Relaxed surfaces of BaPd5Bi3 (Cmcm)

Miller indices refer to the conventional cell with roughly a = 4.4 Å, b = 14.3 Å, c = 13.7 Å. A slab's termination, or an adsorbate's site, needn't be the most stable one. Unless it was free, the lattice is the bulk crystal's, which may come from another functional.

A (021) slab (8 Ba, 24 Bi and 40 Pd atoms), relaxed in r2SCAN with the first 22 atoms held:
72
Lattice="8.7549 0 0 2.1887 15.316 0 0 0 28.3711" pbc="T T F"
Pd 2.189 14.039 12.733
Pd 6.566 14.039 12.733
Bi 4.377 3.613 12.866
Bi 8.755 3.613 12.866
Bi 2.189 11.275 12.874
Bi 6.566 11.275 12.874
Pd 2.189 5.339 12.973
Pd 6.566 5.339 12.973
Ba 4.377 8.442 13.587
Ba 8.755 8.442 13.587
Pd 4.377 12.583 14.186
Pd 8.755 12.583 14.186
Ba 2.189 1.409 14.784
Ba 6.566 1.409 14.784
Pd 4.377 4.511 15.398
Pd 8.755 4.511 15.398
Bi 2.189 6.237 15.506
Bi 6.566 6.237 15.506
Bi 2.189 13.891 15.497
Bi 6.566 13.891 15.497
Pd 2.189 11.128 15.638
Pd 6.566 11.128 15.638
Pd 2.191 8.808 8.295
Bi 4.391 2.879 9.017
Bi 8.742 2.888 9.033
Bi 4.408 10.522 8.96
Bi 8.722 10.524 8.957
Ba 2.182 13.582 9.05
Ba 6.572 13.603 9.042
Pd 2.192 1.199 9.279
Pd 6.564 1.165 9.269
Bi 2.19 6.277 9.61
Pd 4.147 8.104 10.233
Pd 8.981 8.107 10.227
Pd 6.565 9.85 10.513
Pd 2.185 10.107 10.572
Pd 4.445 5.246 10.718
Pd 8.699 5.273 10.763
Bi 6.564 7.014 10.816
Pd 6.575 3.286 11.034
Pd 2.185 3.355 10.999
Pd 4.365 1.309 11.333
Pd 8.765 1.306 11.317
Pd 4.399 12.037 11.301
Pd 8.731 12.043 11.303
Bi 4.377 14.927 11.451
Bi 8.754 14.942 11.465
Bi 4.378 10.225 16.907
Bi 8.755 10.239 16.921
Pd 6.578 8.541 17.038
Pd 2.178 8.544 17.054
Pd 4.401 13.123 17.068
Pd 8.733 13.129 17.07
Pd 4.368 6.565 17.337
Pd 8.758 6.495 17.372
Bi 4.38 2.836 17.555
Pd 2.244 4.578 17.609
Pd 6.498 4.604 17.653
Pd 2.193 15.059 17.799
Pd 4.379 0.001 17.858
Pd 1.962 1.743 18.144
Pd 6.797 1.747 18.138
Bi 8.754 3.574 18.761
Pd 4.38 8.685 19.102
Pd 8.751 8.651 19.092
Bi 2.201 6.962 19.338
Ba 2.196 11.584 19.322
Ba 6.56 11.563 19.33
Bi 6.552 6.972 19.354
Bi 4.41 14.642 19.414
Bi 8.725 14.645 19.411
Pd 8.753 1.042 20.076

A (021) slab (4 Ba, 12 Bi and 20 Pd atoms), relaxed in r2SCAN with the first 13 atoms held:
36
Lattice="4.3774 0 0 2.1887 15.316 0 0 0 27.773" pbc="T T F"
Bi 4.377 14.905 11.301
Pd 4.377 12.173 11.395
Pd 2.189 14.039 12.733
Bi 4.377 3.613 12.866
Bi 2.189 11.275 12.874
Pd 2.189 5.339 12.973
Ba 4.377 8.442 13.587
Pd 4.377 12.583 14.186
Ba 2.189 1.409 14.784
Pd 4.377 4.511 15.398
Bi 2.189 6.237 15.506
Bi 2.189 13.891 15.497
Pd 2.189 11.128 15.638
Pd 2.189 9.26 8.736
Bi 4.377 2.811 8.908
Ba 2.189 13.622 8.875
Bi 4.377 10.723 9.053
Pd 2.189 1.194 9.172
Pd 4.377 8.109 10.045
Bi 2.189 6.536 10.242
Pd 4.377 5.061 10.605
Pd 2.189 3.249 11.041
Pd 4.377 1.305 11.269
Pd 2.189 9.085 11.433
Bi 4.377 10.184 16.887
Pd 4.377 13.007 17.008
Pd 2.189 8.526 17.117
Pd 4.377 6.499 17.367
Bi 4.377 3.006 17.68
Pd 2.189 4.632 17.696
Pd 2.189 15.23 17.869
Pd 2.189 1.633 18.296
Pd 4.377 8.63 19.107
Bi 4.377 14.434 19.318
Bi 2.189 6.932 19.381
Ba 2.189 11.416 19.383

A (011) slab (12 Ba, 36 Bi and 60 Pd atoms), relaxed in r2SCAN with the first 44 atoms held:
108
Lattice="8.7549 0 0 0 19.6328 0 0 0 30.5105" pbc="T T F"
Ba 2.189 6.561 12.804
Ba 6.566 6.561 12.804
Bi 0 12.335 12.868
Bi 4.377 12.335 12.868
Pd 2.189 18.691 13.038
Pd 6.566 18.691 13.038
Pd 0 3.425 13.214
Pd 4.377 3.425 13.214
Bi 0 17.075 13.472
Bi 4.377 17.075 13.472
Bi 2.189 1.755 13.666
Bi 6.566 1.755 13.666
Pd 0 9.762 13.887
Pd 4.377 9.762 13.887
Pd 0 14.517 14.436
Pd 4.377 14.517 14.436
Pd 2.189 11.957 14.556
Pd 6.566 11.957 14.556
Pd 2.189 16.712 15.105
Pd 6.566 16.712 15.105
Bi 0 5.086 15.326
Bi 4.377 5.086 15.326
Bi 2.189 9.399 15.52
Bi 6.566 9.399 15.52
Pd 2.189 3.416 15.777
Pd 6.566 3.416 15.777
Pd 0 7.783 15.954
Pd 4.377 7.783 15.954
Bi 2.189 14.14 16.124
Bi 6.566 14.14 16.124
Ba 0 0.281 16.188
Ba 4.377 0.281 16.188
Pd 2.189 5.982 16.948
Pd 6.566 5.982 16.948
Pd 0 15.799 16.948
Pd 4.377 15.799 16.948
Ba 0 11.684 17.707
Ba 4.377 11.684 17.707
Bi 2.189 17.458 17.772
Bi 6.566 17.458 17.772
Pd 0 4.181 17.941
Pd 4.377 4.181 17.941
Pd 2.189 8.548 18.118
Pd 6.566 8.548 18.118
Bi 2.239 7.31 7.642
Bi 6.517 7.313 7.644
Bi 0 16.18 8.37
Bi 4.377 16.178 8.4
Ba 0.001 1.973 8.621
Bi 2.189 11.788 8.781
Bi 6.566 11.79 8.79
Pd 2.178 17.458 9.03
Pd 6.578 17.462 9.022
Pd 0.001 7.044 9.171
Pd 4.377 13.645 9.209
Pd 0.001 13.65 9.188
Pd 2.156 5.153 9.285
Pd 6.599 5.155 9.281
Pd 4.377 6.918 9.297
Pd 2.193 9.097 9.629
Pd 6.562 9.099 9.63
Pd 0.004 11.249 10.308
Pd 4.374 11.233 10.305
Bi 2.279 0.085 10.467
Bi 6.477 0.086 10.464
Bi 4.379 4.295 10.558
Pd 8.753 17.983 10.733
Bi 8.753 4.662 10.769
Pd 4.38 17.881 10.759
Pd 2.11 2.893 11.172
Pd 6.646 2.89 11.169
Bi -0.001 8.803 11.281
Bi 4.378 8.789 11.284
Ba 2.183 14.952 11.275
Ba 6.572 14.955 11.27
Pd 0 0.879 12.013
Pd 2.188 10.589 12.071
Pd 6.567 10.598 12.066
Pd 4.378 0.796 12.168
Bi 2.188 2.346 18.257
Bi 6.567 2.375 18.292
Bi 0.015 6.885 18.601
Bi 4.362 6.885 18.602
Pd 6.571 14.989 18.762
Pd 2.181 15.075 18.83
Pd 0.001 17.446 19.45
Pd 4.376 17.446 19.45
Pd 6.567 19.473 19.502
Pd 2.188 19.445 19.563
Pd 4.658 9.204 19.906
Pd 8.477 9.204 19.905
Pd 0.035 2.35 20.013
Pd 4.342 2.349 20.012
Pd 2.194 12.726 20.026
Pd 6.56 12.681 20.239
Bi 8.696 14.442 20.396
Bi 4.435 14.451 20.386
Ba 6.566 4.856 20.617
Bi 2.189 10.004 20.593
Ba 2.189 4.741 20.659
Pd 0.054 11.612 21.159
Pd 4.322 11.606 21.172
Bi 4.422 19.567 21.365
Bi 8.71 19.568 21.365
Pd 6.565 1.736 21.463
Pd 2.189 1.649 21.57
Bi 6.568 10.124 21.591
Ba 2.187 16.769 21.806

A (001) slab (4 Ba, 12 Bi and 20 Pd atoms), relaxed in r2SCAN with the first 8 atoms held:
36
Lattice="7.4216 0 0 -2.5819 8.3655 0 0 0 29.3754" pbc="T T F"
Pd -0.059 2.272 13.257
Pd -1.35 6.455 13.257
Bi 1.415 0.437 14.688
Ba 3.792 3.461 14.688
Bi 0.124 4.62 14.688
Ba 2.501 7.644 14.688
Pd -0.059 2.272 16.119
Pd -1.35 6.455 16.119
Bi 5.27 3.889 8.39
Ba 1.649 5.224 8.412
Pd 5.928 1.474 9.478
Pd 4.48 6.27 9.506
Pd 3.456 3.352 10.431
Bi 0.875 2.458 10.579
Bi -0.438 6.878 10.667
Pd 2.166 7.521 10.737
Pd 6.067 4.185 11.22
Pd 4.721 8.328 11.506
Bi 5.027 1.645 11.954
Bi 3.724 5.633 11.97
Pd 1.15 4.91 12.101
Pd 2.491 0.836 12.209
Pd 1.2 5.018 17.167
Pd 2.441 0.728 17.275
Bi 5.015 1.45 17.405
Bi 3.736 5.827 17.421
Pd 6.012 4.145 17.87
Pd 7.358 0.002 18.155
Pd 3.457 3.338 18.638
Bi 0.853 2.695 18.708
Bi -0.416 6.64 18.797
Pd 2.165 7.535 18.944
Pd 5.771 2.087 19.869
Pd 4.637 5.657 19.897
Ba 2.94 1.041 20.963
Bi 3.979 8.071 20.986

A (113) slab (8 Ba, 24 Bi and 40 Pd atoms), relaxed in r2SCAN with the first 30 atoms held:
72
Lattice="7.4216 0 0 -3.5487 18.4864 0 0 0 28.0157" pbc="T T F"
Bi 2.335 11.44 11.729
Pd 1.253 2.294 12.179
Pd 0.059 12.953 12.171
Ba 3.63 14.81 12.27
Bi 3.796 1.485 12.499
Pd 2.544 8.754 12.454
Pd 0 9.969 12.507
Bi 3.626 18.453 12.516
Pd 4.877 11.184 12.561
Ba 3.792 5.128 12.745
Pd -0.059 6.985 12.844
Pd -1.253 17.644 12.836
Bi 5.087 8.498 13.286
Bi 0.124 4.341 13.596
Pd 6.072 2.044 13.973
Pd 1.291 17.793 14.043
Pd 0.059 15.055 14.114
Bi -1.415 12.758 14.49
Bi 1.044 8.601 14.801
Pd -1.232 10.114 15.242
Ba 2.339 11.971 15.341
Pd 3.835 17.942 15.25
Pd 1.253 5.915 15.525
Pd -1.291 7.13 15.579
Pd 3.586 8.345 15.633
Bi 2.335 15.614 15.587
Bi -1.044 17.132 15.571
Ba 2.501 2.288 15.817
Pd 6.072 4.146 15.915
Pd -2.544 14.804 15.908
Pd 6.146 1.994 8.24
Bi 3.559 14.018 8.298
Pd 0.167 5.282 8.434
Bi 1.2 18.246 8.381
Bi 5.133 4.325 9.18
Ba -2.472 17.624 9.19
Bi 1.054 2.795 9.387
Pd 1.978 15.823 9.504
Pd 3.942 11.679 9.624
Ba 4.825 8.171 9.716
Pd 1.366 13.088 9.696
Pd 3.623 1.992 9.763
Pd 2.651 4.996 9.837
Pd 1.654 9.827 9.781
Pd -1.645 13.898 9.871
Bi -0.813 11.296 10.073
Bi 1.134 7.208 10.326
Pd 6.119 2.176 11.035
Pd -0.227 4.818 11.024
Pd 1.262 17.961 11.088
Bi -0.091 15.555 11.342
Bi 3.803 5.629 16.169
Bi 6.232 1.529 16.736
Pd 0.016 14.853 16.997
Pd 1.308 17.63 16.995
Pd -1.172 12.209 17.201
Bi 4.892 9.855 17.688
Bi -0.497 5.795 18.028
Pd 0.342 3.19 18.2
Pd 4.44 7.2 18.192
Pd 3.445 12.129 18.162
Pd 4.736 4.048 18.346
Pd 2.188 5.367 18.303
Ba 1.245 8.909 18.312
Pd 2.511 15.084 18.305
Pd 4.189 1.307 18.589
Bi -2.35 14.253 18.661
Bi 0.943 12.804 18.879
Ba -2.272 17.945 18.912
Pd -0.022 15.222 19.749
Bi 1.485 17.38 19.7
Bi 2.569 3.11 19.771

A (130) slab (8 Ba, 24 Bi and 40 Pd atoms), relaxed in r2SCAN with the first 30 atoms held:
72
Lattice="9.6646 0 0 0 13.5754 0 0 0 29.8473" pbc="T T F"
Pd 5.654 8.75 12.129
Pd 5.654 11.613 12.129
Bi 2.63 3.394 12.311
Bi 6.501 0.552 12.913
Bi 6.501 6.236 12.913
Pd 3.716 0 13.318
Pd 3.716 6.788 13.318
Bi 0.932 7.34 13.722
Bi 0.932 13.023 13.722
Bi 4.803 10.182 14.324
Pd 1.779 1.963 14.507
Pd 1.779 4.825 14.507
Pd 8.453 0.929 14.721
Pd 8.453 5.859 14.721
Ba 8.611 10.182 14.867
Ba 5.512 3.394 14.981
Pd 5.67 7.716 15.127
Pd 5.67 12.647 15.127
Pd 2.68 8.75 15.341
Pd 2.68 11.613 15.341
Bi 9.32 3.394 15.523
Bi 3.527 0.552 16.125
Bi 3.527 6.236 16.125
Pd 0.742 0 16.53
Pd 0.742 6.788 16.53
Bi 7.623 7.34 16.934
Bi 7.623 13.023 16.934
Bi 1.829 10.182 17.536
Pd 8.47 1.963 17.719
Pd 8.47 4.825 17.719
Bi 0.804 10.182 7.93
Ba 5.523 10.182 8.906
Pd 8.588 8.75 9.32
Pd 8.588 11.613 9.32
Pd 1.641 8.05 9.428
Pd 1.641 12.313 9.428
Bi 9.337 0.639 9.509
Bi 9.337 6.149 9.509
Pd 6.66 6.832 10.158
Pd 6.66 13.531 10.158
Bi 3.969 7.146 10.383
Bi 3.969 13.217 10.383
Pd 1.669 0.845 11.454
Pd 4.827 2.037 11.472
Pd 4.827 4.75 11.472
Pd 1.669 5.943 11.454
Bi 7.931 10.182 11.475
Ba 8.594 3.394 11.772
Ba 2.119 10.182 11.758
Pd 8.708 7.474 11.888
Pd 8.708 12.889 11.888
Pd 5.416 0.686 17.959
Pd 5.416 6.101 17.959
Ba 2.339 3.394 18.089
Ba 5.53 10.182 18.075
Bi 6.193 3.394 18.373
Pd 2.79 7.632 18.393
Pd 9.297 8.825 18.375
Pd 9.297 11.538 18.375
Pd 2.79 12.731 18.393
Bi 0.49 0.358 19.465
Bi 0.49 6.43 19.465
Pd 7.464 0.045 19.69
Pd 7.464 6.743 19.69
Bi 4.786 7.427 20.338
Bi 4.786 12.936 20.338
Pd 2.818 1.262 20.42
Pd 2.818 5.526 20.42
Pd 5.536 1.963 20.528
Pd 5.536 4.825 20.528
Ba 8.6 3.394 20.941
Bi 3.655 3.394 21.917

A (041) slab (8 Ba, 24 Bi and 40 Pd atoms), relaxed in r2SCAN with the first 29 atoms held:
72
Lattice="4.3774 0 0 2.1887 28.0615 0 0 0 29.5292" pbc="T T F"
Pd 4.377 5.156 12.583
Pd 2.189 12.169 12.577
Pd 4.377 23.334 13.047
Bi 2.189 14.853 13.097
Ba 4.377 0.919 13.467
Bi 4.377 26.059 13.528
Pd 4.377 16.457 13.574
Pd 2.189 18.511 13.672
Bi 4.377 10.963 13.816
Pd 4.377 20.565 13.77
Ba 2.189 8.041 13.877
Bi 2.189 22.169 14.248
Pd 4.377 13.688 14.298
Pd 2.189 3.805 14.761
Pd 2.189 24.853 14.768
Bi 4.377 5.464 15.253
Pd 2.189 11.944 15.388
Bi 4.377 18.424 15.522
Pd 2.189 20.082 16.014
Pd 4.377 27.096 16.007
Bi 2.189 1.718 16.527
Pd 4.377 10.2 16.478
Ba 2.189 15.846 16.898
Pd 4.377 3.322 17.005
Bi 4.377 12.925 16.959
Pd 2.189 5.376 17.103
Pd 4.377 7.431 17.201
Bi 2.189 25.89 17.247
Ba 4.377 22.968 17.308
Pd 4.377 2.118 8.06
Bi 2.189 3.778 8.266
Bi 2.189 16.275 8.442
Pd 4.377 9.977 8.888
Pd 2.189 25.332 9.336
Pd 4.377 17.369 9.389
Bi 2.189 27.997 9.632
Bi 2.189 11.211 9.946
Pd 2.189 1.567 10.012
Pd 2.189 8.52 10.139
Bi 4.377 24.004 10.242
Pd 4.377 3.591 10.292
Ba 4.377 14.097 10.327
Pd 2.189 5.519 10.402
Bi 4.377 7.063 10.581
Pd 4.377 26.764 10.821
Ba 2.189 21.239 10.887
Pd 2.189 16.953 11.181
Pd 4.377 9.773 11.506
Bi 4.377 18.555 11.807
Pd 2.189 24.965 12.009
Bi 2.189 3.413 12.09
Bi 2.189 9.064 17.51
Pd 4.377 0.588 17.943
Pd 2.189 11.76 18.292
Pd 4.377 18.51 18.253
Bi 2.189 20.17 18.74
Pd 4.377 27.006 18.77
Bi 4.377 5.47 19.216
Pd 2.189 7.067 19.311
Pd 2.189 17.54 19.54
Pd 4.377 13.217 19.637
Ba 2.189 2.709 19.802
Pd 2.189 22.761 19.785
Pd 2.189 14.846 20.025
Pd 4.377 21.131 19.989
Pd 2.189 25.465 19.985
Ba 4.377 9.481 20.281
Bi 4.377 0.027 20.75
Bi 4.377 16.367 20.661
Bi 2.189 12.313 20.992
Bi 4.377 23.954 21.003
Pd 4.377 26.671 21.469
